Relaxed point defects in ZrInAu (F-43m)

Each is one defect in a periodic cell, named by the atoms that it adds and removes. Nearby atoms may have rearranged, and its site needn't be the most stable one. Unless it was free, the lattice is the bulk crystal's, which may come from another functional.

One In vacancy (Au20In19Zr20), relaxed in LDA:
59
Lattice="-3.1832 6.3663 9.5495 9.5495 6.3663 3.1832 3.1832 6.3663 -9.5495" pbc="T T T"
Zr 3.204 6.386 -9.533
Au 4.796 7.978 -7.935
In 3.184 6.367 -6.354
Au 1.593 7.962 -4.774
Au 11.148 11.147 -4.778
Zr 3.183 6.364 -3.182
In 6.356 6.37 -3.183
In 3.186 9.539 -3.178
Zr 6.368 9.548 -3.209
In 9.555 9.56 -3.186
In 6.379 12.732 -3.184
Zr 9.55 12.735 -3.183
Au 1.591 4.771 -1.59
Au 4.778 7.952 -1.584
Au 1.596 11.148 -1.592
Au 7.959 11.137 -1.593
Zr 3.182 3.181 0.026
Zr 6.35 6.347 0.021
Zr -0.001 6.369 0
In 3.171 6.365 0.001
Zr 3.183 9.549 0.002
In 6.37 9.544 -0.01
Zr 9.55 9.547 0
In 3.193 12.736 0
Zr 6.366 12.73 -0.001
In 9.55 12.733 0
Zr 9.55 15.918 0
Au 4.751 4.754 1.613
Au 1.591 7.961 1.592
Au 7.958 7.951 1.596
Au 4.775 11.138 1.591
Au 7.956 14.328 1.591
Zr 0.026 3.185 3.185
Zr 3.183 6.349 3.183
In 0 6.363 3.173
In 6.367 6.363 3.193
Zr 0.002 9.55 3.183
In 3.183 9.55 3.183
Zr 6.364 9.55 3.183
In 9.544 9.56 3.186
Zr 3.183 12.75 3.183
In 6.366 12.734 3.171
Zr 6.34 15.918 3.182
In 9.539 15.921 3.18
Au 1.615 4.754 4.753
Au 4.775 7.961 4.775
Au 1.592 11.138 4.775
Au 7.951 11.147 4.778
Au 4.753 14.345 4.751
Zr 0.016 6.347 6.345
In -0.004 9.544 6.377
Zr 3.183 9.549 6.364
In 6.377 9.555 6.37
Zr 6.345 12.752 6.35
Au 1.589 7.952 7.951
Au 4.771 11.148 7.958
Au 7.958 14.317 7.954
In 3.181 9.539 9.544
In 6.366 12.733 9.55
